Relaxed structures: Pbam PbZrO3(001) on F-43m AlSb(100)

1 cell of PbZrO3(001) on 4 of AlSb(100), with [100] along [001]; the film is strained by +4.8% and +4.5% in the plane and −2.9% along its normal. The learned potential PET-MAD placed the film on the substrate, for up to three pairs of terminations. DFT then relaxed up to 6 Å on each side of the interface, with the rest of the substrate held and the rest of the film rigid, and the same atoms of each slab alone.

The interface (32 Al, 72 O, 24 Pb, 32 Sb and 24 Zr atoms), relaxed in r2SCAN+rVV10:
184
Lattice="4.3594 4.3594 0 -8.7189 8.7189 0 0 0 60.48" pbc="T T F"
Sb -1.899 4.371 7.071
Sb 1.915 4.372 7.065
Sb -6.259 8.73 7.071
Sb -2.444 8.731 7.065
Al 0.007 0.039 7.803
Al -4.352 4.399 7.803
Al -2.176 2.189 8.651
Al -6.535 6.549 8.651
Al -2.163 6.553 8.651
Al -6.523 10.913 8.651
Sb 0.01 2.143 10.242
Sb -4.349 6.503 10.242
Sb 0.01 6.577 10.248
Sb -4.35 10.936 10.248
Al 0 0 11.781
Al -4.359 4.359 11.781
Al 0 4.359 11.781
Al -4.359 8.719 11.781
Sb -2.18 4.359 13.322
Sb 2.18 4.359 13.322
Sb -6.539 8.719 13.322
Sb -2.18 8.719 13.322
Al -2.18 2.18 14.863
Al 2.18 2.18 14.863
Al -6.539 6.539 14.863
Al -2.18 6.539 14.863
Sb 0 2.18 16.405
Sb -4.359 6.539 16.405
Sb 0 6.539 16.405
Sb -4.359 10.899 16.405
Al 0 0 17.946
Al -4.359 4.359 17.946
Al 0 4.359 17.946
Al -4.359 8.719 17.946
Sb -2.18 4.359 19.487
Sb 2.18 4.359 19.487
Sb -6.539 8.719 19.487
Sb -2.18 8.719 19.487
Al -2.18 2.18 21.029
Al 2.18 2.18 21.029
Al -6.539 6.539 21.029
Al -2.18 6.539 21.029
Sb 0 2.18 22.57
Sb -4.359 6.539 22.57
Sb 0 6.539 22.57
Sb -4.359 10.899 22.57
Al 0 0 24.111
Al -4.359 4.359 24.111
Al 0 4.359 24.111
Al -4.359 8.719 24.111
Sb -2.16 4.413 25.639
Sb 2.177 4.387 25.635
Sb -2.192 8.735 25.63
Sb -6.548 8.649 25.684
Al 2.144 2.179 27.122
Al -2.175 2.232 27.154
Al -2.241 6.595 27.197
Al -2.258 10.809 27.295
Sb 0.008 2 28.7
Sb 0.003 6.955 28.663
Sb -4.365 6.248 28.769
Sb -4.519 10.805 28.769
Al 0.229 4.513 29.456
Al -5.092 8.492 30.03
O -6.516 7.913 30.959
O 0.602 4.592 31.181
O -4.008 8.563 31.474
Zr -4.009 11.717 31.572
Zr 0.384 2.453 31.708
O -1.694 2.656 31.682
Zr -3.472 6.539 31.653
Zr 0.7 6.859 31.658
O -1.578 6.562 31.917
O -6.131 11.15 31.904
O -3.967 4.498 31.978
O 0.099 0.487 32.141
Pb -5.658 9.088 33.144
O -3.672 10.921 33.398
O -4.291 6.72 33.53
O 0.412 2.995 33.639
O 0.524 6.27 33.599
Pb 2.467 4.354 33.748
Pb -1.319 9.092 33.658
Pb -1.398 4.811 33.758
O -4.045 4.502 35.319
O -1.761 6.634 35.345
O -8.189 8.942 35.343
O -6 11.249 35.332
Zr -3.896 11.105 35.489
Zr 0.442 2.214 35.558
Zr 0.657 6.845 35.586
Zr -3.779 6.938 35.551
O -3.839 8.967 35.649
O -1.664 2.397 35.708
O 0.488 4.59 35.902
O -6.049 6.768 35.899
O 0.892 2.315 37.535
Pb 2.328 4.286 37.534
Pb -1.343 4.887 37.537
O -3.775 6.381 37.534
O 0.09 6.865 37.535
Pb -6.328 8.586 37.536
Pb -1.396 9.285 37.535
O -3.968 11.513 37.534
O 0.49 4.59 39.168
O -6.051 6.769 39.172
O -1.687 2.406 39.364
O -3.87 8.944 39.371
Zr 0.362 2.333 39.523
Zr 0.624 6.841 39.523
Zr -3.793 6.889 39.524
Zr -3.941 10.998 39.523
O -4.05 4.51 39.762
O -1.765 6.59 39.766
O -8.052 9.023 39.766
O -5.97 11.303 39.768
O 0.515 2.843 41.514
Pb 2.515 4.191 41.513
Pb -1.52 4.978 41.517
O 0.464 6.34 41.514
O -4.306 6.732 41.514
Pb -6.423 8.769 41.513
Pb -1.311 9.11 41.517
O -3.435 11.158 41.515
O -4.05 4.51 43.267
O -1.765 6.588 43.264
O -8.05 9.024 43.261
O -5.971 11.306 43.263
Zr 0.365 2.333 43.506
Zr 0.626 6.839 43.507
Zr -3.794 6.89 43.505
Zr -3.942 10.998 43.507
O -1.686 2.405 43.666
O -3.87 8.945 43.656
O 0.488 4.59 43.861
O -6.049 6.768 43.858
O 0.892 2.315 45.495
Pb 2.328 4.286 45.494
Pb -1.343 4.887 45.496
O -3.775 6.381 45.494
O 0.09 6.865 45.494
Pb -6.328 8.586 45.496
Pb -1.396 9.285 45.494
O -3.968 11.513 45.494
O 0.49 4.59 47.128
O -6.051 6.769 47.131
O -1.687 2.406 47.323
O -3.87 8.944 47.331
Zr 0.362 2.333 47.483
Zr 0.624 6.841 47.482
Zr -3.793 6.889 47.484
Zr -3.941 10.998 47.483
O -4.05 4.51 47.721
O -1.765 6.59 47.725
O -8.052 9.023 47.726
O -5.97 11.303 47.728
O 0.608 2.759 49.484
Pb 2.54 4.158 49.456
Pb -1.551 5.014 49.46
O 0.371 6.424 49.485
O -4.219 6.644 49.485
Pb -6.474 8.81 49.453
Pb -1.263 9.073 49.459
O -3.519 11.245 49.486
O -4.264 4.402 51.329
O -1.872 6.37 51.333
O -7.83 9.129 51.33
O -5.865 11.522 51.329
Zr 0.331 2.475 51.532
Zr 0.655 6.702 51.533
Zr -3.937 6.928 51.531
Zr -3.803 10.964 51.532
O -1.687 2.407 51.668
O 0.491 4.588 51.725
O -6.05 6.767 51.731
O -3.875 8.946 51.665
Pb 2.59 3.972 53.348
Pb -1.609 5.203 53.347
Pb -6.662 8.866 53.344
Pb -1.075 9.023 53.346
O 1.06 2.28 53.423
O -3.739 6.195 53.422
O -0.073 6.899 53.424
O -4.003 11.693 53.424

The strained slab of Pbam PbZrO3(001) alone (72 O, 24 Pb and 24 Zr atoms), relaxed in r2SCAN+rVV10:
120
Lattice="4.3594 4.3594 0 -8.7189 8.7189 0 0 0 35.84" pbc="T T F"
O 0.594 4.588 6.847
O -6.056 6.876 6.84
O 0.447 0.694 7.14
O -2.005 2.514 7.056
O -3.773 8.643 7.053
O -5.595 11.092 7.148
Zr -0.071 2.671 7.193
Zr -3.614 10.577 7.192
O -4.244 4.425 7.301
O -1.861 6.401 7.304
Zr -3.967 6.543 7.271
Zr 0.253 6.685 7.273
Pb -6.415 8.999 8.349
Pb 2.693 4.234 8.351
O 0.384 2.802 9.079
O -3.48 11.017 9.079
O 0.316 6.42 9.178
O -4.23 6.601 9.175
Pb -1.756 4.922 9.438
Pb -1.37 8.89 9.441
O -3.995 4.422 10.912
O -1.868 6.656 10.905
O -8.102 8.977 10.907
O -6.029 11.268 10.906
Zr 0.529 2.268 11.084
Zr -4.018 11.178 11.08
Zr 0.755 6.728 11.2
Zr -3.92 7.04 11.195
O -1.625 2.441 11.291
O -3.845 9.02 11.289
O 0.484 4.598 11.494
O -6.053 6.776 11.491
O 0.888 2.323 13.127
Pb 2.325 4.294 13.126
Pb -1.347 4.895 13.128
O -3.779 6.388 13.126
O 0.086 6.873 13.127
Pb -6.332 8.594 13.128
Pb -1.4 9.293 13.127
O -3.971 11.521 13.126
O 0.487 4.598 14.76
O -6.054 6.777 14.764
O -1.691 2.413 14.955
O -3.874 8.952 14.963
Zr 0.359 2.34 15.115
Zr 0.62 6.849 15.114
Zr -3.796 6.897 15.116
Zr -3.945 11.006 15.115
O -4.053 4.518 15.353
O -1.768 6.598 15.357
O -8.056 9.031 15.358
O -5.974 11.31 15.36
O 0.512 2.851 17.106
Pb 2.512 4.199 17.105
Pb -1.523 4.986 17.108
O 0.461 6.347 17.106
O -4.31 6.74 17.106
Pb -6.426 8.777 17.105
Pb -1.314 9.118 17.108
O -3.439 11.165 17.106
O -4.054 4.518 18.859
O -1.769 6.596 18.856
O -8.053 9.032 18.853
O -5.975 11.314 18.855
Zr 0.361 2.341 19.098
Zr 0.622 6.847 19.099
Zr -3.797 6.898 19.096
Zr -3.946 11.006 19.099
O -3.873 8.953 19.248
O -1.69 2.413 19.258
O -6.053 6.776 19.45
O 0.484 4.598 19.453
O 0.888 2.323 21.087
Pb 2.325 4.294 21.086
Pb -1.347 4.895 21.088
O -3.779 6.388 21.086
O 0.086 6.873 21.086
Pb -6.332 8.594 21.087
Pb -1.4 9.293 21.086
O -3.971 11.521 21.086
O 0.487 4.598 22.72
O -6.054 6.777 22.723
O -1.691 2.413 22.915
O -3.874 8.952 22.923
Zr 0.359 2.34 23.075
Zr 0.62 6.849 23.074
Zr -3.796 6.897 23.076
Zr -3.945 11.006 23.075
O -4.053 4.518 23.313
O -1.768 6.598 23.317
O -8.056 9.031 23.318
O -5.974 11.31 23.32
Pb 2.536 4.166 25.048
Pb -6.477 8.818 25.045
O 0.604 2.767 25.076
Pb -1.555 5.022 25.052
O 0.368 6.431 25.076
O -4.222 6.652 25.077
Pb -1.267 9.081 25.05
O -3.523 11.253 25.078
O -4.268 4.41 26.921
O -1.876 6.378 26.925
O -7.833 9.136 26.922
O -5.869 11.529 26.92
Zr 0.328 2.483 27.124
Zr 0.652 6.71 27.125
Zr -3.94 6.935 27.123
Zr -3.807 10.972 27.124
O -1.69 2.415 27.26
O 0.487 4.596 27.317
O -6.053 6.775 27.323
O -3.878 8.954 27.257
Pb 2.586 3.98 28.94
Pb -1.612 5.211 28.939
Pb -6.665 8.873 28.936
Pb -1.079 9.03 28.938
O 1.056 2.287 29.015
O -3.743 6.203 29.014
O -0.077 6.906 29.016
O -4.006 11.701 29.016

The interface (32 Al, 72 O, 24 Pb, 32 Sb and 24 Zr atoms), relaxed in r2SCAN+rVV10:
184
Lattice="4.3594 4.3594 0 -8.7189 8.7189 0 0 0 60.48" pbc="T T F"
Sb -1.899 4.371 7.141
Sb 1.915 4.372 7.136
Sb -6.259 8.73 7.141
Sb -2.444 8.731 7.136
Al 0.007 0.039 7.874
Al -4.352 4.399 7.874
Al -2.176 2.189 8.722
Al -6.535 6.549 8.722
Al -2.163 6.553 8.722
Al -6.523 10.913 8.722
Sb 0.01 2.143 10.313
Sb -4.349 6.503 10.313
Sb 0.01 6.577 10.319
Sb -4.35 10.936 10.319
Al 0 0 11.852
Al -4.359 4.359 11.852
Al 0 4.359 11.852
Al -4.359 8.719 11.852
Sb -2.18 4.359 13.393
Sb 2.18 4.359 13.393
Sb -6.539 8.719 13.393
Sb -2.18 8.719 13.393
Al -2.18 2.18 14.934
Al 2.18 2.18 14.934
Al -6.539 6.539 14.934
Al -2.18 6.539 14.934
Sb 0 2.18 16.476
Sb -4.359 6.539 16.476
Sb 0 6.539 16.476
Sb -4.359 10.899 16.476
Al 0 0 18.017
Al -4.359 4.359 18.017
Al 0 4.359 18.017
Al -4.359 8.719 18.017
Sb -2.18 4.359 19.558
Sb 2.18 4.359 19.558
Sb -6.539 8.719 19.558
Sb -2.18 8.719 19.558
Al -2.18 2.18 21.099
Al 2.18 2.18 21.099
Al -6.539 6.539 21.099
Al -2.18 6.539 21.099
Sb 0 2.18 22.641
Sb -4.359 6.539 22.641
Sb 0 6.539 22.641
Sb -4.359 10.899 22.641
Al 0 0 24.182
Al -4.359 4.359 24.182
Al 0 4.359 24.182
Al -4.359 8.719 24.182
Sb -2.17 4.306 25.679
Sb -6.541 8.676 25.696
Sb -2.177 8.732 25.737
Sb 2.173 4.37 25.757
Al -2.069 6.478 27.171
Al -6.508 10.836 27.22
Al -2.151 2.213 27.324
Al -6.506 6.561 27.317
Sb -4.208 6.369 28.713
Sb 0.068 2.127 28.799
Sb -0.023 6.78 28.821
Sb -4.394 11.016 28.803
Al 0.521 4.439 30.004
Al -3.8 8.657 30.049
O 1.988 4.847 30.941
O -2.702 9.604 31.183
O -5.083 8.33 31.327
O -0.595 4.414 31.431
Zr -0.559 1.029 31.524
Zr -5.106 6 31.525
Zr -1.129 6.389 31.615
Zr -5.282 10.463 31.607
O 1.499 1.753 31.855
O -3.036 6.309 31.968
O -0.438 8.357 31.956
O -4.507 12.304 32.138
Pb 0.874 3.832 33.228
O -0.862 1.982 33.33
O -0.263 6.139 33.472
O -5.576 6.275 33.502
Pb -3.153 3.743 33.6
Pb -2.874 8.698 33.611
O -4.877 9.997 33.558
Pb -6.961 8.437 33.793
O 1.481 1.76 35.207
O -0.57 8.333 35.201
O 3.72 3.998 35.339
O -2.872 6.173 35.309
Zr -0.75 1.692 35.433
Zr -4.92 6.144 35.49
Zr -0.821 6.115 35.472
Zr -5.113 10.71 35.491
O -0.557 4.053 35.633
O 1.573 6.314 35.725
O -5.271 8.168 35.749
O -3.027 10.278 35.71
O -0.301 1.805 37.468
Pb -3.094 3.586 37.468
Pb 1.047 3.805 37.467
O -5.131 5.702 37.468
O -0.705 6.573 37.469
Pb -6.885 8.489 37.471
Pb -2.753 8.698 37.471
O -5.523 10.473 37.468
O -0.557 4.037 39.217
O 1.52 6.318 39.215
O -5.275 8.243 39.218
O -2.993 10.318 39.222
Zr -0.811 1.654 39.461
Zr -0.865 6.066 39.461
Zr -4.973 6.215 39.459
Zr -5.024 10.634 39.462
O 3.621 3.963 39.62
O -2.918 6.139 39.61
O 1.446 1.778 39.816
O -0.736 8.319 39.812
O -0.829 2.181 41.449
Pb 1.142 3.618 41.448
Pb -3.277 3.68 41.45
O -0.35 6.041 41.448
O -5.482 6.233 41.448
Pb -2.578 8.612 41.448
O -4.998 10.098 41.448
Pb -6.976 8.665 41.45
O 1.446 1.78 43.082
O -0.735 8.317 43.085
O 3.621 3.962 43.277
O -2.919 6.138 43.285
Zr -0.812 1.652 43.437
Zr -0.865 6.067 43.437
Zr -4.974 6.216 43.438
Zr -5.022 10.632 43.436
O -0.56 4.038 43.682
O 1.519 6.316 43.68
O -5.273 8.244 43.679
O -2.993 10.318 43.675
O -0.301 1.805 45.428
Pb -3.094 3.586 45.427
Pb 1.047 3.805 45.426
O -5.131 5.702 45.428
O -0.705 6.573 45.428
Pb -6.885 8.489 45.43
Pb -2.753 8.698 45.43
O -5.523 10.473 45.428
O -0.557 4.037 47.177
O 1.52 6.318 47.175
O -5.275 8.243 47.177
O -2.993 10.318 47.181
Zr -0.811 1.654 47.42
Zr -0.865 6.066 47.421
Zr -4.973 6.215 47.418
Zr -5.024 10.634 47.421
O 3.621 3.963 47.579
O -2.918 6.139 47.569
O 1.446 1.778 47.775
O -0.736 8.319 47.772
O -0.827 2.144 49.418
Pb 1.134 3.57 49.403
Pb -3.309 3.651 49.403
O -0.375 6.048 49.417
O -5.454 6.225 49.417
Pb -2.538 8.631 49.395
Pb -6.965 8.703 49.401
O -5.006 10.139 49.418
O 1.439 1.772 50.989
O -0.748 8.315 50.992
Zr -0.866 1.69 51.443
O 3.616 3.96 51.373
Zr -0.82 6.006 51.444
O -2.915 6.13 51.377
Zr -5.007 6.268 51.442
Zr -4.963 10.586 51.442
O 1.476 6.38 51.649
O -5.324 8.285 51.65
O -2.949 10.268 51.647
O -0.492 3.993 51.653
O -0.062 1.732 53.326
Pb 1.278 3.513 53.291
Pb -3.356 3.795 53.29
O -5.05 5.457 53.323
O -0.778 6.813 53.326
Pb -2.47 8.475 53.274
Pb -7.113 8.76 53.278
O -5.779 10.544 53.321

The strained slab of Pbam PbZrO3(001) alone (72 O, 24 Pb and 24 Zr atoms), relaxed in r2SCAN+rVV10:
120
Lattice="4.3594 4.3594 0 -8.7189 8.7189 0 0 0 35.84" pbc="T T F"
O -0.854 3.755 6.836
O -2.721 10.613 6.831
O 1.224 6.034 7.148
O -4.991 8.529 7.142
Zr -1.191 1.788 7.23
O 3.818 4.139 7.171
O -3.108 5.925 7.169
Zr -5.117 6.587 7.225
Zr -0.982 5.813 7.286
Zr -4.78 10.732 7.286
O 1.834 1.95 7.546
O -0.923 7.918 7.542
Pb -3.488 3.916 8.894
Pb -7.242 8.882 8.916
O -0.711 2.007 9.129
Pb 1.239 3.601 9.069
O -5.334 6.107 9.125
Pb -2.57 8.519 9.075
O -0.786 5.581 9.166
O -4.541 10.534 9.165
O 1.633 1.853 10.675
O -0.818 8.129 10.679
O 3.7 4.029 11.081
O -2.993 6.06 11.09
Zr -0.898 1.733 11.196
Zr -0.968 6.029 11.173
Zr -5.057 6.284 11.192
Zr -4.987 10.725 11.175
O 1.49 6.225 11.395
O -5.192 8.257 11.394
O -0.62 3.948 11.492
O -2.912 10.361 11.487
Pb -3.084 3.569 13.15
Pb 1.057 3.788 13.149
O -0.291 1.788 13.15
O -5.121 5.685 13.15
O -0.696 6.556 13.151
Pb -6.875 8.472 13.153
Pb -2.743 8.681 13.153
O -5.513 10.456 13.15
O -0.547 4.02 14.899
O 1.53 6.301 14.897
O -5.265 8.226 14.9
O -2.983 10.301 14.904
Zr -0.801 1.637 15.143
Zr -0.855 6.049 15.143
Zr -4.963 6.198 15.141
Zr -5.014 10.617 15.144
O 3.63 3.946 15.302
O -2.908 6.122 15.292
O 1.456 1.761 15.498
O -0.726 8.302 15.494
O -0.819 2.164 17.131
Pb 1.152 3.601 17.13
Pb -3.267 3.663 17.132
O -0.34 6.024 17.13
O -5.473 6.216 17.13
Pb -6.966 8.648 17.132
Pb -2.568 8.595 17.13
O -4.988 10.081 17.13
O 1.456 1.763 18.764
O -0.725 8.3 18.767
O 3.631 3.945 18.959
O -2.909 6.121 18.967
Zr -0.802 1.635 19.119
Zr -0.855 6.05 19.119
Zr -4.964 6.199 19.12
Zr -5.012 10.615 19.118
O -0.551 4.021 19.364
O 1.529 6.299 19.362
O -5.263 8.227 19.361
O -2.983 10.301 19.357
O -0.291 1.788 21.11
Pb -3.084 3.569 21.109
Pb 1.057 3.788 21.108
O -5.121 5.685 21.11
O -0.696 6.556 21.11
Pb -6.875 8.472 21.112
Pb -2.743 8.681 21.112
O -5.513 10.456 21.11
O -0.547 4.02 22.859
O 1.53 6.301 22.857
O -5.265 8.226 22.86
O -2.983 10.301 22.863
Zr -0.801 1.637 23.102
Zr -0.855 6.049 23.103
Zr -4.963 6.198 23.1
Zr -5.014 10.617 23.103
O 3.63 3.946 23.262
O -2.908 6.122 23.251
O 1.456 1.761 23.457
O -0.726 8.302 23.454
O -0.817 2.127 25.1
Pb -3.299 3.634 25.084
Pb 1.144 3.553 25.085
O -0.366 6.031 25.099
O -5.444 6.208 25.099
Pb -2.528 8.614 25.077
Pb -6.955 8.686 25.083
O -4.996 10.122 25.1
O 1.448 1.755 26.672
O -0.738 8.298 26.674
Zr -0.856 1.673 27.125
O 3.626 3.943 27.055
Zr -0.81 5.989 27.126
O -2.905 6.113 27.059
Zr -4.997 6.251 27.124
Zr -4.953 10.569 27.124
O -0.482 3.976 27.335
O 1.486 6.363 27.331
O -5.314 8.268 27.332
O -2.939 10.251 27.329
O -0.052 1.715 29.008
Pb 1.288 3.496 28.973
Pb -3.346 3.778 28.972
O -5.04 5.44 29.005
O -0.768 6.796 29.008
Pb -2.46 8.458 28.956
Pb -7.103 8.743 28.96
O -5.769 10.527 29.003

The interface (32 Al, 72 O, 24 Pb, 32 Sb and 24 Zr atoms), relaxed in r2SCAN+rVV10:
184
Lattice="4.3594 4.3594 0 -8.7189 8.7189 0 0 0 60.48" pbc="T T F"
Sb -1.899 4.371 6.972
Sb 1.915 4.372 6.966
Sb -6.259 8.73 6.972
Sb -2.444 8.731 6.966
Al 0.007 0.039 7.704
Al -4.352 4.399 7.704
Al -2.176 2.189 8.552
Al -6.535 6.549 8.552
Al -2.163 6.553 8.552
Al -6.523 10.913 8.552
Sb 0.01 2.143 10.144
Sb -4.349 6.503 10.144
Sb 0.01 6.577 10.15
Sb -4.35 10.936 10.15
Al 0 0 11.682
Al -4.359 4.359 11.682
Al 0 4.359 11.682
Al -4.359 8.719 11.682
Sb -2.18 4.359 13.223
Sb 2.18 4.359 13.223
Sb -6.539 8.719 13.223
Sb -2.18 8.719 13.223
Al -2.18 2.18 14.765
Al 2.18 2.18 14.765
Al -6.539 6.539 14.765
Al -2.18 6.539 14.765
Sb 0 2.18 16.306
Sb -4.359 6.539 16.306
Sb 0 6.539 16.306
Sb -4.359 10.899 16.306
Al 0 0 17.847
Al -4.359 4.359 17.847
Al 0 4.359 17.847
Al -4.359 8.719 17.847
Sb -2.18 4.359 19.388
Sb 2.18 4.359 19.388
Sb -6.539 8.719 19.388
Sb -2.18 8.719 19.388
Al -2.18 2.18 20.93
Al 2.18 2.18 20.93
Al -6.539 6.539 20.93
Al -2.18 6.539 20.93
Sb 0 2.18 22.471
Sb -4.359 6.539 22.471
Sb 0 6.539 22.471
Sb -4.359 10.899 22.471
Al 0 0 24.012
Al -4.359 4.359 24.012
Al 0 4.359 24.012
Al -4.359 8.719 24.012
Sb 2.182 4.33 25.548
Sb -2.175 4.354 25.544
Sb -2.187 8.726 25.542
Sb -6.531 8.716 25.563
Al -6.522 6.532 27.111
Al -2.249 6.542 27.068
Al 2.15 6.516 27.054
Al -6.521 10.89 27.125
Sb -0.034 6.827 28.56
Sb -0.025 1.986 28.685
Sb -4.321 11.171 28.698
Sb -4.357 6.286 28.75
Al -0.069 4.439 29.55
Al -4.468 8.745 29.614
O -0.023 4.592 31.291
O -4.9 8.707 31.321
Pb 1.68 1.868 31.372
Pb -6.585 6.849 31.462
Pb 1.67 6.56 31.638
Pb -1.827 6.82 31.57
O -0.018 8.156 31.559
O -8.023 8.596 31.591
O 0.084 2.116 33.169
O 2.145 4.368 33.177
O -4.5 6.545 33.205
O -2.229 8.502 33.204
Zr -0.117 4.17 33.373
Zr 4.131 4.204 33.37
O -2.201 4.271 33.419
Zr -4.289 4.58 33.377
Zr -4.32 8.79 33.383
O -4.273 10.85 33.502
O 0.051 6.354 33.578
O -6.416 8.681 33.84
O -0.057 0.289 35.384
O 0.328 4.186 35.377
Pb 1.727 6.175 35.391
Pb -6.302 6.896 35.376
Pb -1.914 6.903 35.399
O -4.175 8.297 35.397
O -0.367 8.667 35.378
Pb -6.881 10.473 35.383
O -0.005 6.469 37.022
O -6.545 8.648 37.026
O -2.182 4.285 37.218
O -4.365 10.823 37.225
Zr -0.132 4.212 37.377
Zr -4.23 4.36 37.377
Zr -4.287 8.768 37.378
Zr -4.436 12.877 37.377
O 0.172 2.183 37.62
O 2.254 4.463 37.622
O -4.544 6.39 37.616
O -2.259 8.469 37.62
Pb 1.801 1.929 39.367
O 0.021 4.722 39.368
Pb 2.021 6.07 39.367
Pb -6.165 6.63 39.371
Pb -2.014 6.857 39.371
O -0.031 8.219 39.368
O -4.801 8.611 39.368
O -8.289 8.677 39.369
O 0.174 2.184 41.115
O 2.253 4.466 41.117
O -4.545 6.389 41.121
O -2.26 8.467 41.118
Zr -0.13 4.212 41.36
Zr -4.229 4.359 41.361
Zr -4.288 8.769 41.359
Zr -4.437 12.877 41.361
O -2.181 4.284 41.52
O -4.364 10.824 41.51
O -0.007 6.469 41.715
O -6.544 8.647 41.712
O -0.103 0.314 43.348
O 0.397 4.194 43.349
Pb 1.833 6.165 43.348
Pb -6.25 6.805 43.348
O -4.27 8.26 43.348
O -0.405 8.744 43.348
Pb -6.823 10.465 43.35
Pb -1.838 6.766 43.35
O -0.005 6.469 44.982
O -6.545 8.648 44.985
O -2.182 4.285 45.177
O -4.365 10.823 45.185
Zr -0.132 4.212 45.337
Zr -4.23 4.36 45.336
Zr -4.287 8.768 45.338
Zr -4.436 12.877 45.337
O 0.172 2.183 45.58
O 2.254 4.463 45.582
O -4.544 6.39 45.575
O -2.259 8.469 45.579
Pb 1.801 1.929 47.327
O 0.021 4.722 47.328
Pb 2.021 6.07 47.326
Pb -6.165 6.63 47.33
Pb -2.014 6.857 47.33
O -0.031 8.219 47.328
O -4.801 8.611 47.328
O -8.289 8.677 47.328
O 0.174 2.184 49.074
O 2.253 4.466 49.077
O -4.545 6.389 49.081
O -2.26 8.467 49.077
Zr -0.129 4.196 49.307
Zr -4.239 4.38 49.309
Zr -4.276 8.769 49.31
Zr -4.452 12.883 49.311
O -2.184 4.288 49.409
O -4.365 10.826 49.398
O -0.008 6.466 49.779
O -6.542 8.648 49.778
O 0.153 4.103 51.359
O 4.179 4.44 51.361
O -4.174 8.493 51.358
O -0.168 8.824 51.36
Pb 1.73 6.343 51.529
Pb -1.752 6.591 51.524
Pb -6.426 6.899 51.54
Pb -6.669 10.387 51.533
O -0.01 6.461 53.004
O -6.525 8.648 53.008
Zr -0.082 3.993 53.256
Zr 4.053 4.22 53.261
O -2.185 4.279 53.306
Zr -4.3 4.581 53.258
Zr -4.072 8.718 53.257
O -4.361 10.829 53.307
O -0.041 1.998 53.489
O 2.068 4.249 53.491
O -4.328 6.57 53.485
O -2.079 8.684 53.496

The strained slab of Pbam PbZrO3(001) alone (72 O, 24 Pb and 24 Zr atoms), relaxed in r2SCAN+rVV10:
120
Lattice="4.3594 4.3594 0 -8.7189 8.7189 0 0 0 35.84" pbc="T T F"
Pb -1.777 6.639 6.933
Pb -6.355 6.863 6.93
O -0.024 8.046 6.939
O -4.948 8.615 6.94
O -0.102 5.008 6.977
O -7.985 8.537 6.978
Pb 1.674 6.36 7.149
Pb -6.635 10.315 7.15
O 0.049 2.119 8.618
O 2.203 4.323 8.614
O -4.766 6.432 8.691
O -2.204 8.23 8.693
Zr -0.085 4.133 8.816
Zr -4.254 4.425 8.819
Zr -4.212 8.747 8.819
Zr -4.505 12.916 8.816
O -2.178 4.498 8.895
O -4.135 10.82 8.894
O 0.281 6.54 9.204
O -6.451 8.92 9.205
O -0.03 0.245 10.838
O 0.331 4.247 10.838
Pb -6.175 6.799 10.841
Pb -1.838 6.822 10.842
Pb 1.815 6.163 10.928
O -4.243 8.239 10.852
O -0.396 8.751 10.851
Pb -6.834 10.454 10.929
O 0.006 6.466 12.487
O -6.535 8.645 12.49
O -2.171 4.282 12.682
O -4.354 10.82 12.69
Zr -0.122 4.209 12.842
Zr -4.22 4.357 12.841
Zr -4.277 8.765 12.843
Zr -4.425 12.874 12.842
O 0.183 2.18 13.085
O 2.265 4.46 13.087
O -4.534 6.387 13.08
O -2.249 8.466 13.084
Pb 1.812 1.926 14.832
O 0.031 4.719 14.833
Pb 2.031 6.067 14.831
Pb -6.154 6.627 14.835
Pb -2.004 6.854 14.835
O -0.02 8.216 14.833
O -4.79 8.608 14.833
O -8.279 8.674 14.833
O 0.185 2.181 16.579
O 2.264 4.463 16.581
O -4.534 6.386 16.586
O -2.249 8.464 16.582
Zr -0.119 4.209 16.825
Zr -4.218 4.356 16.826
Zr -4.278 8.766 16.823
Zr -4.426 12.874 16.825
O -2.17 4.281 16.984
O -4.354 10.821 16.974
O 0.004 6.466 17.18
O -6.533 8.644 17.177
O -0.092 0.311 18.812
O 0.408 4.191 18.813
Pb 1.844 6.162 18.812
Pb -6.24 6.802 18.813
Pb -1.827 6.763 18.814
O -4.259 8.257 18.812
O -0.394 8.741 18.813
Pb -6.812 10.462 18.814
O 0.006 6.466 20.446
O -6.535 8.645 20.45
O -2.171 4.282 20.642
O -4.354 10.82 20.649
Zr -0.122 4.209 20.801
Zr -4.22 4.357 20.8
Zr -4.277 8.765 20.802
Zr -4.425 12.874 20.801
O 0.183 2.18 21.044
O 2.265 4.46 21.046
O -4.534 6.387 21.04
O -2.249 8.466 21.043
Pb 1.812 1.926 22.791
O 0.031 4.719 22.792
Pb 2.031 6.067 22.791
Pb -6.154 6.627 22.794
Pb -2.004 6.854 22.795
O -0.02 8.216 22.792
O -4.79 8.608 22.792
O -8.279 8.674 22.793
O 0.185 2.181 24.539
O 2.264 4.463 24.541
O -4.534 6.386 24.545
O -2.249 8.464 24.542
Zr -0.119 4.193 24.772
Zr -4.229 4.377 24.773
Zr -4.265 8.766 24.774
Zr -4.442 12.88 24.776
O -2.173 4.285 24.873
O -4.354 10.823 24.862
O 0.003 6.463 25.243
O -6.532 8.645 25.243
O 0.164 4.1 26.823
O 4.189 4.437 26.826
O -4.163 8.49 26.823
O -0.157 8.821 26.824
Pb 1.741 6.34 26.993
Pb -1.741 6.588 26.988
Pb -6.415 6.896 27.004
Pb -6.658 10.384 26.998
O 0.001 6.458 28.469
O -6.514 8.645 28.472
Zr -0.071 3.99 28.72
Zr 4.063 4.217 28.726
Zr -4.289 4.578 28.722
Zr -4.062 8.715 28.721
O -2.174 4.276 28.77
O -4.35 10.826 28.771
O -4.317 6.567 28.949
O -0.031 1.995 28.954
O 2.079 4.246 28.956
O -2.068 8.681 28.961
